Relaxed structures from a DFT study of these cases:
- the reaction O-H* + MoO2Cl2 → O-MoO2Cl* + HCl at a full inhibitor layer of butylphosphonic acid (bound by BuPO3H2 + OH* → PC4H10O3* + H2O; 0.7 per nm²) on methylated amorphous SiO2 (a model of SiOCH), with 2.8 Si-CH3 and 1.4 OH per nm²
- the reaction [C4H9O3P]H* + MoO2Cl2 → [C4H9O3P]MoO2Cl* + HCl at a full inhibitor layer of butylphosphonic acid (bound by BuPO3H2 + OH* → PC4H10O3* + H2O; 0.7 per nm²) on methylated amorphous SiO2 (a model of SiOCH), with 2.8 Si-CH3 and 1.4 OH per nm²
- MoO2Cl2 adsorbed on a full inhibitor layer of butylphosphonic acid (bound by BuPO3H2 + OH* → PC4H10O3* + H2O; 0.7 per nm²) on methylated amorphous SiO2 (a model of SiOCH), with 2.8 Si-CH3 and 1.4 OH per nm²

They can include metastable forms and reference structures, such as a clean host or a free molecule. Learned potentials proposed many of the starting structures, and made any amorphous part.

A slab (C8ClH28MoO60PSi29), relaxed in r2SCAN+rVV10 with the first 34 atoms held:
128
Lattice="12.0481 0 0 -0.1842 12.0409 0 0 0 27.5" pbc="T T F"
H 6.495 8.504 6
H 1.397 2.37 6.221
H 5.891 4.253 6.189
H 11.44 11.547 6.235
O 0.269 11.591 6.618
O 0.771 2.226 6.933
O 8.161 3.645 7.092
H 10.633 4.226 7.212
Si 6.606 3.958 7.436
Si 6.571 8.685 7.449
Si 0.771 0.764 7.654
O 7.192 10.182 7.743
H 2.94 4.14 7.884
Si 9.444 3.98 8.027
O 5.941 2.668 8.148
O 7.549 7.546 8.092
O 5.076 8.57 8.086
O 2.237 0.405 8.21
O 6.488 5.182 8.481
O 9.145 0.083 8.704
O 11.695 0.874 8.784
O 9.067 5.368 8.81
O 3.884 10.753 8.875
O 9.703 2.679 8.951
Si 7.654 6.183 8.968
Si 7.948 10.878 9
Si 3.326 0.06 9.347
Si 10.2 1.178 9.301
Si 4.285 9.267 9.312
O 8.806 9.659 9.647
O 2.968 8.441 9.835
O 6.863 11.426 10.101
O 5.329 9.28 10.562
O 2.308 11.819 10.685
Si 3.02 4.3 9.331
O 3.013 5.894 9.472
O 4.471 1.165 9.662
Si 5.368 2.513 9.67
O 4.389 3.747 9.99
O 1.809 3.596 10.153
O 7.309 6.46 10.518
Si 2.85 7.025 10.584
O 6.533 2.616 10.815
O 10.333 1.094 10.902
Si 9.204 9.475 11.21
O 1.41 6.791 11.297
O 11.731 3.279 11.539
O 10.689 10.017 11.464
O 4.137 7.035 11.585
Si 1.304 3.322 11.669
O 9.022 7.964 11.717
Si 7.097 11.465 11.717
Si 10.465 2.355 11.906
O 9.036 3.165 11.851
Si 4.973 8.403 11.921
Si 7.581 2.408 12.039
Si 7.677 7.088 11.956
Si 2.005 0.296 12.13
O 7.949 0.844 12.065
O 8.186 10.352 12.094
O 1.961 1.929 12.218
O 0.315 11.831 12.336
O 6.413 7.967 12.515
O 1.699 4.575 12.648
Si 1.168 6.123 12.764
Si 11.439 10.594 12.768
O 5.872 11.267 12.75
O 3.983 9.251 12.874
O 8.003 5.967 13.046
O 0.274 9.353 13.292
O 2.738 11.619 13.255
O 10.752 1.829 13.396
O 11.713 6.123 13.375
O 7.094 2.755 13.544
H 9.203 3.907 13.746
O 1.945 7.179 13.743
O 10.386 11.234 13.853
Si 3.362 10.287 13.957
Si 10.295 0.691 14.432
Si 1.141 8.478 14.353
Si 5.975 11.247 14.423
O 9.16 4.282 14.635
Si 8.502 5.782 14.592
H 7.044 9.108 14.728
H 8.277 10.361 14.746
O 6.238 0.734 14.925
O 8.794 1.019 14.876
Si 7.381 1.877 14.931
O 2.261 9.516 14.882
Si 11.309 6.481 14.956
O 9.721 6.812 14.956
O 4.527 10.736 14.953
H 3.365 3.328 15.07
C 7.267 10.121 15.067
H 2.159 1.141 15.208
H 6.218 5.537 15.448
O 0.074 7.855 15.391
O 11.316 0.883 15.705
H 11.413 4.172 15.783
C 7.113 6.083 15.751
H 6.874 7.148 15.752
H 1.234 2.43 15.95
H 4.281 2.148 16.012
C 3.364 2.74 15.99
C 2.143 1.833 16.057
H 0.879 5.053 16.083
C 11.836 5.13 16.085
H 7.233 10.146 16.159
C 7.231 2.798 16.503
H 6.401 3.503 16.478
H 1.125 11.192 16.585
H 8.14 3.332 16.772
H 3.387 3.434 16.836
H 7.365 5.803 16.774
H 11.523 5.334 17.111
P 11.426 0.331 17.163
H 7.014 2.061 17.279
C 2.096 1.033 17.357
O 10.26 11.204 17.366
C 0.899 11.917 17.376
H 3.08 0.59 17.537
O 7.644 11.806 18.049
O 10.906 1.348 18.181
H 1.895 1.702 18.199
H 0.946 11.376 18.325
Mo 9.28 0.097 18.845
Cl 8.731 1.968 20.034
O 9.321 10.977 20.035
